Relaxed crystal structures

Ni2GaBi (P4/nmm), relaxed in r2SCAN:
{"group": "P4/nmm", "origin": 1, "cell": {"a": 3.711, "c": 9.996}, "sites": [["Ni", "4f", 0, 0, 0.3355], ["Ga", "2c", 0, 0.5, 0.5029], ["Bi", "2c", 0, 0.5, 0.1426]]}

Co2GaBi (P4/nmm), no spin, relaxed in r2SCAN:
{"group": "P4/nmm", "origin": 1, "cell": {"a": 3.827, "c": 9.487}, "sites": [["Co", "4f", 0, 0, 0.3408], ["Ga", "2c", 0, 0.5, 0.5094], ["Bi", "2c", 0, 0.5, 0.1546]]}

NaRh4Ga2Bi2 (P4/mmm), relaxed in r2SCAN:
{"group": "P4/mmm", "cell": {"a": 4.147, "c": 10.166}, "sites": [["Na", "1a", 0, 0, 0], ["Bi", "2h", 0.5, 0.5, 0.1761], ["Rh", "4i", 0, 0.5, 0.352], ["Ga", "1b", 0, 0, 0.5], ["Ga", "1d", 0.5, 0.5, 0.5]]}

KRh4Ga2Bi2 (P4/mmm), relaxed in r2SCAN:
{"group": "P4/mmm", "cell": {"a": 4.149, "c": 10.848}, "sites": [["K", "1a", 0, 0, 0], ["Bi", "2h", 0.5, 0.5, 0.1969], ["Rh", "4i", 0, 0.5, 0.3608], ["Ga", "1b", 0, 0, 0.5], ["Ga", "1d", 0.5, 0.5, 0.5]]}

KRu4Rh4Ga6Bi2 (P4/mmm), relaxed in r2SCAN:
{"group": "P4/mmm", "cell": {"a": 4.214, "c": 16.578}, "sites": [["K", "1a", 0, 0, 0], ["Bi", "2h", 0.5, 0.5, 0.1237], ["Rh", "4i", 0, 0.5, 0.229], ["Ga", "2g", 0, 0, 0.3148], ["Ga", "2h", 0.5, 0.5, 0.3216], ["Ru", "4i", 0, 0.5, 0.4095], ["Ga", "1b", 0, 0, 0.5], ["Ga", "1d", 0.5, 0.5, 0.5]]}

KRh8Ga6Bi2 (P4/mmm), relaxed in r2SCAN:
{"group": "P4/mmm", "cell": {"a": 4.191, "c": 16.95}, "sites": [["K", "1a", 0, 0, 0], ["Bi", "2h", 0.5, 0.5, 0.1275], ["Rh", "4i", 0, 0.5, 0.2334], ["Ga", "2g", 0, 0, 0.3145], ["Ga", "2h", 0.5, 0.5, 0.3204], ["Rh", "4i", 0, 0.5, 0.4114], ["Ga", "1b", 0, 0, 0.5], ["Ga", "1d", 0.5, 0.5, 0.5]]}

KIr8Ga6Bi2 (P4/mmm), relaxed in r2SCAN:
{"group": "P4/mmm", "cell": {"a": 4.207, "c": 17.085}, "sites": [["K", "1a", 0, 0, 0], ["Bi", "2h", 0.5, 0.5, 0.1253], ["Ir", "4i", 0, 0.5, 0.2317], ["Ga", "2g", 0, 0, 0.3125], ["Ga", "2h", 0.5, 0.5, 0.3188], ["Ir", "4i", 0, 0.5, 0.4107], ["Ga", "1b", 0, 0, 0.5], ["Ga", "1d", 0.5, 0.5, 0.5]]}

BaIr8Ga6Bi2 (P4/mmm), relaxed in r2SCAN:
{"group": "P4/mmm", "cell": {"a": 4.245, "c": 16.618}, "sites": [["Ba", "1a", 0, 0, 0], ["Bi", "2h", 0.5, 0.5, 0.1198], ["Ir", "4i", 0, 0.5, 0.2283], ["Ga", "2g", 0, 0, 0.3102], ["Ga", "2h", 0.5, 0.5, 0.3163], ["Ir", "4i", 0, 0.5, 0.4095], ["Ga", "1b", 0, 0, 0.5], ["Ga", "1d", 0.5, 0.5, 0.5]]}

SrIr4Ga3Bi (P4/nmm), relaxed in r2SCAN:
{"group": "P4/nmm", "origin": 1, "cell": {"a": 4.328, "c": 17.127}, "sites": [["Sr", "2c", 0, 0.5, 0.9114], ["Bi", "2c", 0, 0.5, 0.1337], ["Ir", "4f", 0, 0, 0.2417], ["Ga", "2c", 0, 0.5, 0.3244], ["Ga", "2c", 0, 0.5, 0.6797], ["Ir", "4f", 0, 0, 0.4137], ["Ga", "2c", 0, 0.5, 0.5004]]}

BaRh8Ga6Bi2 (P4/mmm), relaxed in r2SCAN:
{"group": "P4/mmm", "cell": {"a": 4.223, "c": 16.607}, "sites": [["Ba", "1a", 0, 0, 0], ["Bi", "2h", 0.5, 0.5, 0.1233], ["Rh", "4i", 0, 0.5, 0.2308], ["Ga", "2g", 0, 0, 0.3127], ["Ga", "2h", 0.5, 0.5, 0.3185], ["Rh", "4i", 0, 0.5, 0.4102], ["Ga", "1b", 0, 0, 0.5], ["Ga", "1d", 0.5, 0.5, 0.5]]}

BaRh4Ir4Ga6Bi2 (P4/mmm), relaxed in r2SCAN:
{"group": "P4/mmm", "cell": {"a": 4.234, "c": 16.645}, "sites": [["Ba", "1a", 0, 0, 0], ["Bi", "2h", 0.5, 0.5, 0.1221], ["Rh", "4i", 0, 0.5, 0.2293], ["Ga", "2g", 0, 0, 0.3103], ["Ga", "2h", 0.5, 0.5, 0.316], ["Ir", "4i", 0, 0.5, 0.409], ["Ga", "1b", 0, 0, 0.5], ["Ga", "1d", 0.5, 0.5, 0.5]]}

BaRh8Ga6Bi2 (Immm), relaxed in r2SCAN:
{"group": "Immm", "cell": {"a": 8.44, "b": 4.219, "c": 34.236}, "sites": [["Ba", "4i", 0, 0, 0.2217], ["Bi", "8m", 0.2233, 0, 0.3167], ["Rh", "4j", 0.5, 0, 0.3657], ["Rh", "4i", 0, 0, 0.3724], ["Rh", "8m", 0.2507, 0, 0.131], ["Ga", "4i", 0, 0, 0.0927], ["Ga", "4j", 0.5, 0, 0.0893], ["Ga", "8m", 0.2556, 0, 0.4115], ["Rh", "4j", 0.5, 0, 0.456], ["Rh", "4i", 0, 0, 0.457], ["Rh", "8m", 0.2486, 0, 0.0436], ["Ga", "2a", 0, 0, 0], ["Ga", "2b", 0, 0.5, 0.5], ["Ga", "4f", 0.2497, 0.5, 0]]}

BaRh8Ga6Bi2 (P4/nmm), relaxed in r2SCAN:
{"group": "P4/nmm", "origin": 2, "cell": {"a": 4.248, "c": 32.671}, "sites": [["Ba", "2c", 0.25, 0.25, 0.1131], ["Rh", "2a", 0.75, 0.25, 0], ["Rh", "2b", 0.75, 0.25, 0.5], ["Rh", "4f", 0.75, 0.25, 0.2263], ["Rh", "4f", 0.75, 0.25, 0.317], ["Rh", "4f", 0.75, 0.25, 0.4083], ["Ga", "2c", 0.25, 0.25, 0.2672], ["Ga", "2c", 0.25, 0.25, 0.3616], ["Ga", "2c", 0.25, 0.25, 0.4539], ["Ga", "2c", 0.25, 0.25, 0.546], ["Ga", "2c", 0.25, 0.25, 0.638], ["Ga", "2c", 0.25, 0.25, 0.7296], ["Bi", "2c", 0.25, 0.25, 0.8281], ["Bi", "2c", 0.25, 0.25, 0.9506]]}

BaRh8Ga6Bi2 (P4/mmm), relaxed in r2SCAN:
{"group": "P4/mmm", "cell": {"a": 4.222, "c": 33.232}, "sites": [["Rh", "2f", 0, 0.5, 0], ["Ga", "2g", 0, 0, 0.0477], ["Ga", "2h", 0.5, 0.5, 0.0451], ["Rh", "4i", 0, 0.5, 0.0893], ["Bi", "2h", 0.5, 0.5, 0.1428], ["Ba", "2g", 0, 0, 0.2037], ["Bi", "2h", 0.5, 0.5, 0.2661], ["Rh", "4i", 0, 0.5, 0.32], ["Ga", "2g", 0, 0, 0.3607], ["Ga", "2h", 0.5, 0.5, 0.3637], ["Rh", "4i", 0, 0.5, 0.4099], ["Ga", "2g", 0, 0, 0.4541], ["Ga", "2h", 0.5, 0.5, 0.4544], ["Rh", "2e", 0, 0.5, 0.5]]}
